Relaxed surfaces of MnFe6Ga6 (R-3m)

Miller indices refer to the conventional cell with roughly a = 12.4 Å, c = 7.9 Å. A slab's termination, or an adsorbate's site, needn't be the most stable one. Unless it was free, the lattice is the bulk crystal's, which may come from another functional.

A (10-11) slab (24 Fe, 24 Ga and 4 Mn atoms, net moment 76.9 μB), relaxed in r2SCAN with the first 17 atoms held:
52
Lattice="7.7225 0 0 -2.5972 7.2727 0 0 0 26.4215" pbc="T T F"
Ga 5.222 3.207 11.258
Ga 1.264 5.997 11.258
Fe 3.737 5.303 11.482
Fe 2.176 0.611 11.595
Fe -0.157 2.254 11.595
Fe 5.541 0.695 11.742
Ga 2.268 3.218 11.737
Fe -1.209 5.452 11.742
Fe 4.969 7.05 13.012
Ga 3.845 1.649 13.41
Ga 0.26 4.176 13.41
Mn 1.264 1.794 13.662
Ga 5.029 4.583 13.662
Ga 2.625 6.277 13.662
Ga 6.406 1.938 13.915
Ga -0.329 6.684 13.915
Fe 2.685 3.81 14.313
Ga 5.521 0.69 7.135
Ga -1.207 5.431 7.135
Ga 2.626 1.099 7.342
Ga 0.152 2.843 7.342
Mn 3.904 5.54 7.297
Ga 4.943 3.137 7.672
Ga 1.292 5.71 7.672
Fe 0.224 0.318 8.024
Ga 2.837 4.025 9.237
Fe 6.363 1.81 9.402
Fe 5.262 5.027 9.447
Fe -0.435 6.601 9.402
Fe 2.965 6.646 9.447
Fe 1.383 1.962 9.578
Ga 3.864 1.281 9.768
Ga -0.093 4.07 9.768
Mn 5.123 7.269 10.527
Ga 0.24 0.341 15.567
Fe 4.737 2.896 15.622
Fe 1.134 5.435 15.622
Fe 2.717 1.229 15.737
Fe 0.244 2.972 15.737
Fe 3.891 5.521 15.805
Ga 5.145 0.367 16.231
Ga -1.385 4.969 16.231
Mn 2.503 3.552 16.7
Fe 1.184 1.681 17.692
Fe 3.85 1.801 17.866
Ga 6.373 2.328 17.866
Fe 0.401 4.231 17.866
Fe 4.591 4.224 17.943
Fe 2.434 5.744 17.943
Ga 0.049 6.784 17.866
Ga 4.827 6.85 18.055
Fe 2.491 3.534 19.134

A (23-52) slab (60 Fe, 60 Ga and 10 Mn atoms, net moment 193.5 μB), relaxed in r2SCAN:
130
Lattice="12.5402 0 0 6.3126 13.3857 0 0 0 24.4903" pbc="T T F"
Fe 13.554 8.711 7.214
Ga 5.756 5.654 7.588
Ga 9.564 8.202 7.603
Mn 12.398 2.941 7.65
Ga 7.561 3.626 7.662
Ga 15.906 12.294 7.682
Ga 9.458 5.463 7.821
Ga 7.225 12.279 7.794
Fe 11.611 12.414 7.824
Ga 11.876 6.962 7.9
Ga 3.384 0.562 8.002
Fe 2.413 2.963 8.002
Fe 7.404 9.728 8.04
Mn 15.821 9.676 7.977
Ga 9.529 11.042 7.995
Ga 15.573 7.084 8.112
Fe 5.387 8.102 8.073
Fe 11.521 0.476 8.211
Fe 13.7 5.276 8.21
Fe 13.671 11.106 8.227
Ga 7.308 0.373 8.266
Fe 11.658 9.591 8.286
Ga 5.148 2.85 8.441
Fe 9.911 2.874 8.433
Fe 7.559 7.164 8.761
Fe 5.36 10.926 8.924
Fe 1.134 1.107 9.071
Fe 11.413 4.756 9.254
Ga 3.47 4.814 9.437
Ga 9.457 0.748 9.694
Ga 13.897 8.892 9.686
Fe 8.871 9.076 9.912
Fe 5.38 0.675 9.972
Fe 7.358 2.337 9.977
Fe 13.666 3.652 9.992
Ga 7.074 4.933 9.954
Ga 11.852 11.47 10.016
Mn 3.282 2.205 10.147
Fe 5.137 6.672 10.083
Mn 6.359 8.962 10.147
Fe 11.573 2.16 10.189
Ga 9.747 6.582 10.214
Ga 15.509 11.184 10.164
Fe 7.59 11.187 10.286
Ga 13.293 6.2 10.442
Fe 16.432 8.795 10.353
Ga 18.287 12.991 10.469
Ga 11.416 8.737 10.639
Ga 9.319 13.071 10.578
Ga 9.496 3.736 10.699
Fe 13.836 13.006 10.924
Fe 5.286 3.436 11.034
Fe 7.403 7.022 11.329
Fe 5.129 10.733 11.541
Ga 1.251 1.591 11.691
Ga 15.719 6.786 11.724
Ga 9.732 10.705 11.714
Ga 11.935 4.151 11.826
Fe 8.818 1.595 11.997
Ga 2.912 3.842 12.078
Fe 13.537 8.161 12.097
Ga 13.362 10.761 12.101
Mn 6.313 1.478 12.245
Fe 7.518 3.779 12.247
Fe 11.506 6.661 12.202
Mn 9.469 8.171 12.245
Fe 11.42 12.563 12.243
Fe 7.432 9.681 12.289
Ga 5.576 5.581 12.39
Fe 5.4 8.181 12.393
Ga 16.026 12.501 12.412
Fe 3.807 1.362 12.493
Ga 7.002 12.191 12.665
Ga 11.374 1.365 12.8
Ga 9.206 5.637 12.777
Ga 15.759 9.556 12.766
Fe 13.809 5.609 12.949
Fe 11.535 9.32 13.162
Fe 13.652 12.907 13.457
Fe 5.102 3.336 13.566
Ga 9.442 12.606 13.792
Ga 9.619 3.272 13.912
Ga 7.522 7.605 13.851
Ga 13.191 3.351 14.021
Ga 5.645 10.143 14.048
Fe 15.046 7.547 14.137
Fe 11.348 5.156 14.204
Fe 1.053 0.796 14.301
Mn 9.344 0.751 14.343
Ga 3.429 5.159 14.326
Mn 12.579 7.38 14.344
Ga 9.191 9.76 14.276
Fe 13.801 9.671 14.407
Fe 5.267 0.62 14.514
Fe 7.245 2.282 14.518
Ga 7.086 4.872 14.474
Ga 11.864 11.409 14.537
Fe 17.812 12.69 14.499
Fe 10.067 7.266 14.578
Ga 3.168 2.209 14.796
Ga 5.041 7.45 14.805
Ga 15.467 11.528 15.054
Fe 7.525 11.586 15.236
Fe 11.492 1.85 15.42
Fe 13.578 5.416 15.567
Fe 11.379 9.179 15.729
Ga 7.478 0.107 16.049
Fe 2.714 0.083 16.057
Ga 5.317 2.584 16.225
Fe 7.28 6.751 16.204
Fe 13.645 2.481 16.279
Fe 5.267 5.236 16.264
Fe 5.238 11.066 16.28
Fe 13.551 8.241 16.417
Ga 15.905 9.258 16.378
Ga 9.241 2.395 16.488
Ga 9.409 5.301 16.495
Fe 11.534 6.615 16.451
Mn 15.657 6.667 16.514
Fe 16.525 13.379 16.489
Ga 7.061 9.38 16.59
Fe 7.327 3.928 16.666
Ga 11.713 4.063 16.696
Ga 9.48 10.879 16.669
Mn 0.227 0.016 16.84
Ga 3.032 4.049 16.808
Ga 11.377 12.717 16.828
Ga 9.373 8.14 16.887
Ga 13.181 10.689 16.902
Fe 5.384 7.632 17.277

A (32-51) slab (60 Fe, 60 Ga and 10 Mn atoms, net moment 188.9 μB), relaxed in r2SCAN with the first 64 atoms held:
130
Lattice="7.7225 0 0 2.4592 19.1304 0 0 0 28.9452" pbc="T T F"
Mn 2.528 6.819 11.634
Fe 3.668 14.217 11.907
Fe 4.704 7.98 12.04
Fe 5.213 12.178 11.996
Fe 6.445 14.5 12.006
Fe 8.069 8.14 12.096
Ga 2.268 1.776 12.195
Ga 5.222 1.303 12.271
Fe 2.685 4.417 12.306
Ga 2.556 16.539 12.467
Ga 8.918 14.123 12.63
Ga 6.373 9.954 12.73
Ga 7.983 3.596 12.831
Mn 3.792 10.228 12.826
Ga 7.325 16.861 12.822
Ga 8.934 10.503 12.922
Ga 6.389 6.334 13.022
Ga 5.029 3.918 13.185
Fe 4.9 16.04 13.346
Ga 7.626 0.024 13.381
Ga 5.316 18.681 13.458
Fe 1.14 5.957 13.646
Fe 7.238 12.317 13.556
Fe 2.881 12.477 13.612
Fe 3.916 6.24 13.745
Fe 2.372 8.279 13.656
Mn 5.056 13.638 14.018
Fe 3.737 1.905 14.291
Fe 6.514 2.189 14.39
Fe 7.232 14.799 14.424
Fe 7.741 18.997 14.38
Fe 2.875 14.959 14.48
Ga 4.796 8.595 14.578
Ga 7.75 8.122 14.655
Fe 5.213 11.236 14.69
Ga 2.625 4.227 14.851
Ga 1.264 1.812 15.014
Ga 8.901 16.773 15.114
Ga 7.394 4.55 15.205
Ga 2.788 10.415 15.214
Mn 6.32 17.047 15.21
Ga 3.739 17.322 15.306
Ga 8.918 13.153 15.406
Ga 7.557 10.737 15.569
Fe 4.969 3.728 15.73
Ga 5.385 6.369 15.841
Ga 2.431 6.843 15.765
Fe 7.307 0.006 15.94
Fe 2.95 0.166 15.996
Fe 3.668 12.776 16.03
Fe 4.9 15.098 16.04
Fe 6.445 13.059 16.129
Mn 5.125 1.327 16.401
Fe 6.265 8.724 16.674
Fe 7.301 2.487 16.807
Fe 7.81 6.685 16.763
Fe 1.319 9.008 16.773
Fe 2.944 2.648 16.863
Ga 2.556 14.941 17.038
Ga 7.325 15.414 16.962
Fe 7.741 18.055 17.073
Ga 5.153 11.046 17.234
Ga 3.792 8.631 17.397
Ga 1.248 4.461 17.497
Fe 6.363 0.695 7.502
Fe 1.35 0.848 7.503
Ga 4.88 2.789 7.561
Fe 2.539 17.72 7.552
Ga 3.918 0.204 7.854
Ga 2.259 3.221 7.958
Fe 7.526 2.533 8.54
Ga 5.133 5.49 8.484
Ga 7.925 5.252 8.675
Fe 8.193 17.856 8.926
Fe 4.585 17.965 8.979
Mn 0.031 0.151 9.438
Fe 2.682 5.457 9.519
Fe 1.177 7.494 9.631
Fe 2.305 1.221 9.721
Fe 3.867 7.616 9.656
Fe 5.548 1.324 9.802
Fe 2.574 16.794 9.919
Ga 7.626 9.828 9.987
Ga 6.38 7.361 10.122
Ga 3.863 3.243 10.287
Ga 4.826 9.97 10.348
Mn 1.275 3.473 10.419
Ga 7.895 15.805 10.422
Ga 6.405 3.774 10.497
Ga 4.933 16 10.597
Ga 6.395 18.494 10.633
Fe 2.361 9.252 10.886
Ga 7.633 12.407 10.908
Ga 2.747 11.969 11.047
Fe 4.702 5.557 11.234
Fe 8.059 5.697 11.269
Fe 8.81 18.305 11.335
Fe 7.561 1.596 11.358
Fe 3.887 18.545 11.38
Mn 6.383 4.709 17.62
Ga 2.147 11.523 17.574
Ga 5.314 17.317 17.704
Ga 3.81 4.966 17.773
Ga 1.254 0.763 17.914
Ga 2.411 17.443 18.006
Fe 7.533 10.577 18.136
Fe 2.127 6.872 18.288
Fe 5.472 6.974 18.34
Ga 7.757 13.225 18.326
Ga 4.812 13.492 18.282
Fe 3.775 0.541 18.378
Fe 6.451 0.703 18.418
Fe 4.941 2.729 18.524
Mn 7.679 8.142 18.736
Fe 2.087 9.389 19.079
Fe 5.516 9.359 19.085
Ga 7.423 2.966 19.369
Fe 7.816 5.718 19.522
Ga 2.477 2.605 19.552
Ga 3.815 11.244 19.781
Ga 5.374 5.02 20.106
Mn 8.916 11.622 20.07
Ga 3.804 7.653 20.23
Ga 6.32 11.681 20.245
Ga 2.561 5.188 20.434
Fe 6.335 7.388 20.686
Fe 1.319 7.467 20.696
Fe 7.554 9.527 20.871
Ga 2.408 9.691 21.623
Ga 5.102 9.555 21.775

A (05-51) slab (60 Fe, 60 Ga and 10 Mn atoms, net moment 191.5 μB), relaxed in r2SCAN with the first 46 atoms held:
130
Lattice="12.6249 0 0 6.3125 13.2658 0 0 0 24.4679" pbc="T T F"
Fe 4.129 2.375 10.298
Fe 8.496 2.375 10.298
Fe 6.312 3.711 10.277
Fe 10.441 6.435 10.29
Fe 14.808 6.435 10.29
Ga 7.783 11.038 10.294
Mn 12.625 11.038 10.294
Ga 17.467 11.038 10.294
Ga 2.421 0.376 10.467
Ga 10.204 0.376 10.467
Ga 12.625 2.428 10.467
Fe 11.198 8.939 10.551
Fe 14.052 8.939 10.551
Fe 6.312 8.926 10.858
Ga 4.12 4.923 11.02
Ga 8.505 4.923 11.02
Mn 6.312 1.452 11.345
Ga 10.432 11.246 11.67
Ga 14.818 11.246 11.67
Fe 12.625 7.243 11.832
Fe 4.886 7.23 12.139
Fe 7.739 7.23 12.139
Ga 12.625 0.475 12.223
Ga 2.421 2.527 12.223
Ga 10.204 2.527 12.223
Fe 4.129 0.528 12.392
Fe 8.496 0.528 12.392
Mn 6.312 5.131 12.396
Ga 11.155 5.131 12.396
Ga 14.095 5.131 12.396
Fe 8.496 9.734 12.4
Fe 16.754 9.734 12.4
Fe 6.312 11.07 12.38
Fe 12.625 12.458 12.413
Ga 10.204 7.735 12.569
Ga 15.046 7.735 12.569
Ga 12.625 9.787 12.57
Fe 4.886 3.032 12.653
Fe 7.739 3.032 12.653
Fe 12.625 3.019 12.961
Ga 8.505 12.282 13.123
Ga 16.744 12.282 13.123
Mn 6.312 8.81 13.448
Ga 4.12 5.339 13.773
Ga 8.505 5.339 13.773
Fe 6.312 1.336 13.934
Mn 6.312 13.252 6.906
Ga 8.449 9.749 7.748
Ga 16.801 9.749 7.748
Ga 3.905 0.959 7.916
Ga 8.72 0.959 7.916
Ga 12.625 12.382 7.916
Mn 12.625 3.601 8.049
Fe 6.312 5.5 7.951
Ga 3.877 6.249 8.041
Ga 8.748 6.249 8.041
Ga 6.312 8.107 7.992
Ga 4.822 3.559 8.098
Ga 7.803 3.559 8.098
Fe 11.289 5.836 8.055
Fe 13.961 5.836 8.055
Fe 12.625 9.656 8.132
Fe 6.312 10.902 8.192
Fe 10.428 8.237 8.345
Fe 14.822 8.237 8.345
Fe 8.369 12.374 8.278
Fe 16.881 12.374 8.278
Fe 1.447 1.457 8.47
Fe 11.178 1.457 8.47
Fe 6.312 1.539 8.792
Ga 10.516 10.908 8.761
Ga 14.734 10.908 8.761
Ga 2.325 3.875 9.226
Ga 10.3 3.875 9.226
Mn 12.625 7.435 9.247
Fe 6.312 13.171 9.663
Ga 8.701 8.384 10.128
Ga 16.549 8.384 10.128
Fe 11.206 13.127 10.059
Fe 14.044 13.127 10.059
Fe 12.625 5.077 10.25
Ga 6.312 6.442 10.159
Fe 1.469 1.28 14.187
Fe 11.156 1.28 14.187
Ga 10.212 9.828 14.292
Ga 15.038 9.828 14.292
Ga 12.625 7.806 14.369
Fe 2.203 3.793 14.497
Fe 10.421 3.793 14.497
Fe 12.625 5.171 14.54
Fe 4.169 7.909 14.457
Fe 8.456 7.909 14.457
Mn 6.312 12.51 14.501
Ga 11.15 12.51 14.494
Ga 14.1 12.51 14.494
Ga 6.312 3.815 14.63
Fe 6.312 6.526 14.632
Ga 3.964 1.867 14.678
Ga 8.661 1.867 14.678
Fe 7.759 10.404 14.765
Fe 17.491 10.404 14.765
Fe 12.625 10.386 15.034
Mn 12.625 2.786 15.497
Ga 10.293 6.457 15.581
Ga 14.957 6.457 15.581
Fe 6.312 8.733 16.017
Ga 8.424 12.689 15.997
Ga 16.826 12.689 15.997
Fe 2.22 2.039 16.418
Fe 10.405 2.039 16.418
Fe 11.323 8.895 16.411
Fe 13.927 8.895 16.411
Fe 10.382 11.146 16.44
Fe 14.867 11.146 16.44
Fe 12.625 12.279 16.611
Fe 12.625 0.618 16.662
Ga 3.881 4.086 16.726
Ga 8.744 4.086 16.726
Fe 11.284 4.425 16.683
Fe 13.966 4.425 16.683
Mn 12.625 6.633 16.715
Ga 6.312 2.217 16.829
Fe 6.312 4.853 16.796
Ga 4.785 6.763 16.758
Ga 7.84 6.763 16.758
Ga 8.769 9.235 16.879
Ga 16.481 9.235 16.879
Ga 6.312 11.179 16.862
Ga 4.263 0.47 17.012
Ga 8.362 0.47 17.012

A (31-42) slab (60 Fe, 60 Ga and 10 Mn atoms, net moment 191.1 μB), relaxed in r2SCAN:
130
Lattice="7.7225 0 0 -2.6662 19.1862 0 0 0 28.6273" pbc="T T F"
Fe 2.546 16.986 7.412
Fe 1.11 18.946 8.181
Fe 3.82 19.108 8.232
Ga -1.335 18.39 8.308
Ga -0.127 10.671 8.619
Ga 2.567 10.446 8.726
Fe 0.468 16.62 8.768
Fe 4.581 16.718 8.821
Ga 2.306 1.678 9.004
Ga 6.383 8.195 9.232
Fe 2.581 15.269 9.187
Ga 0.153 14.196 9.401
Ga 7.394 1.979 9.496
Mn 3.772 8.132 9.458
Fe 5.14 10.372 9.461
Ga 4.956 14.323 9.55
Fe 4.952 1.085 9.83
Mn 2.499 17.743 9.768
Ga 1.163 8.281 9.897
Fe 3.688 12.252 10.276
Ga 0.278 5.699 10.399
Fe -1.32 12.353 10.38
Ga 5.083 6.079 10.452
Fe 4.76 18.651 10.45
Ga -1.354 16.575 10.59
Fe 0.284 18.689 10.573
Ga 1.188 11.863 10.701
Ga 5.367 3.556 10.825
Ga 2.438 3.786 10.755
Fe -0.498 9.854 11.208
Fe 2.87 9.86 11.22
Fe 1.061 16.235 11.21
Fe 3.888 16.392 11.336
Ga 2.5 14.165 11.465
Fe 5.174 8.42 11.625
Ga 1.267 1.151 11.695
Ga 2.876 7.269 11.81
Mn 6.397 1.339 11.899
Fe 0.11 3.5 11.861
Mn 5.037 10.901 11.941
Ga -0.381 14.323 12.037
Ga 3.811 1.535 12.117
Fe 4.883 13.418 12.136
Fe 2.304 18.391 12.118
Ga -0.194 7.563 12.297
Fe 6.289 5.312 12.597
Fe -0.451 11.816 12.736
Fe 1.329 5.515 12.809
Fe 2.833 11.919 12.804
Ga -0.101 17.833 12.899
Ga 4.761 18.333 12.972
Ga 3.757 4.948 13.103
Ga 1.207 9.866 13.132
Ga 5.347 15.774 13.309
Fe 2.128 2.966 13.414
Ga 2.373 16.173 13.418
Fe 5.454 3.117 13.475
Fe 3.658 9.323 13.512
Fe -1.274 9.544 13.637
Ga 5.134 7.259 13.925
Fe 0.11 1.544 14.006
Ga 5.405 0.618 14.243
Ga 1.18 13.396 14.15
Mn -0.069 4.005 14.314
Fe 4.891 11.487 14.331
Mn -1.402 13.598 14.314
Fe 0.027 15.71 14.296
Ga 2.18 7.393 14.385
Ga 3.738 13.801 14.477
Fe -0.248 6.467 14.621
Ga 2.451 0.751 14.703
Fe -1.53 17.653 14.99
Fe 1.26 17.874 15.116
Fe 2.13 4.893 15.152
Fe 5.456 5.045 15.214
Ga 2.545 11.024 15.209
Ga -0.428 11.423 15.318
Ga 3.827 3.063 15.524
Ga 3.712 17.33 15.496
Ga 0.157 8.864 15.655
Ga 5.02 9.364 15.728
Fe 6.255 2.496 15.819
Fe 2.085 15.278 15.823
Fe 5.369 15.38 15.892
Fe 1.295 2.698 16.031
Ga 0.056 0.448 16.33
Ga 3.774 6.476 16.51
Fe 2.615 8.806 16.509
Fe 0.035 13.778 16.491
Ga 5.299 12.873 16.59
Mn 1.188 6.671 16.728
Mn -0.119 16.295 16.686
Ga 4.709 0.742 16.818
Fe -0.248 4.511 16.767
Ga 6.317 6.86 16.932
Fe -0.256 18.777 17.002
Ga 2.419 13.031 17.162
Fe 1.03 10.804 17.291
Fe 3.857 10.961 17.418
Fe -2.306 17.343 17.419
Fe 2.048 17.337 17.407
Ga 2.217 4.454 17.802
Ga 5.147 4.225 17.873
Ga 3.731 15.334 17.927
Ga -1.45 10.622 18.038
Fe 4.635 8.507 18.054
Ga 2.502 1.931 18.175
Ga 7.306 2.311 18.228
Fe 0.159 8.545 18.177
Fe -1.484 14.844 18.247
Fe 1.231 14.945 18.352
Ga 3.755 18.915 18.73
Fe 2.633 6.925 18.798
Mn 2.419 9.453 18.86
Ga 0.191 6.032 19.131
Ga -0.038 12.873 19.078
Ga 4.766 13.001 19.226
Fe -0.222 16.825 19.166
Mn 1.146 19.064 19.17
Fe 2.337 11.928 19.44
Ga -1.464 19.002 19.396
Ga 5.279 6.333 19.623
Fe 0.338 10.479 19.806
Fe 4.451 10.577 19.859
Ga 2.351 16.75 19.901
Ga 5.046 16.526 20.009
Ga 6.253 8.807 20.319
Fe 1.098 8.088 20.395
Fe 3.808 8.251 20.446
Fe 2.372 10.211 21.215
